Computed properties of BaMgPt5P2 (P4/mmm)

This crystal was built from BaMgPd5P2 (P4/mmm; itself a constructed crystal) by replacing Pd by Pt.

Structure relaxed by r2SCAN in the program VASP. Also run on that structure: the hybrid HSE06 (VASP). Relaxed separately: PBEsol (VASP).

Computing times, on virtual CPUs of a shared AMD EPYC server
Method | k-points | One run
r2SCAN (VASP) | 8×8×3 | 4.1 min on 4 CPUs
PBEsol (VASP) | 8×8×3 | 2.5 min on 1 CPU
OFR2 (VASP) | 8×8×3 | 2.2 min on 4 CPUs
HSE06 (VASP) | 8×8×4 | 29 min on 16 CPUs
One run is the wall time to compute the 9-atom cell from scratch, at fixed geometry with those k-points, plus any analysis of its bands, orbitals and charges, which differs between methods. HSE06 (VASP) takes its exact exchange from every second k-point along each axis.

The formation energy's elemental references include orthorhombic P. HSE06 tends to make a metal's bands too wide and its moments too large, so a GGA is often nearer to measurement. The density of states is a broadened average over interpolated bands, and can be 20% or more from the value at the Fermi level itself.

The crystal is tetragonal (P4/mmm). Its primitive cell in extended XYZ format, in Å:
9
Lattice="3.9925 0 0 0 3.9925 0 0 0 10.2149" pbc="T T T"
Mg 0 0 5.107
P 1.996 1.996 1.855
P 1.996 1.996 8.36
Pt 1.996 1.996 5.107
Pt 0 1.996 3.092
Pt 0 1.996 7.123
Pt 1.996 0 3.092
Pt 1.996 0 7.123
Ba 0 0 0

Property | r2SCAN | HSE06 | PBEsol
Formation energy (eV/atom) | −0.921 | n/a | −0.859
Volume per atom (Å³) | 18.09 | n/a | 17.62
Bulk modulus (GPa) | 122 | n/a | 125
Density of states at E_F (states/eV per atom) | 0.35 | 0.27 | 0.36
Shear modulus (GPa) | 48 | n/a | 51
Debye temperature from elasticity (K) | 252 | n/a | 258

It has no band gap in r2SCAN, and the states at the Fermi level are mainly Pt d. It has none in HSE06 either. With 10×10×4 k-points in place of 8×8×3, r2SCAN gives a density of states at E_F of 0.38 states/eV per atom. The machine-learned potential SevenNet-0 has no result, as it relaxes the parent to another structure.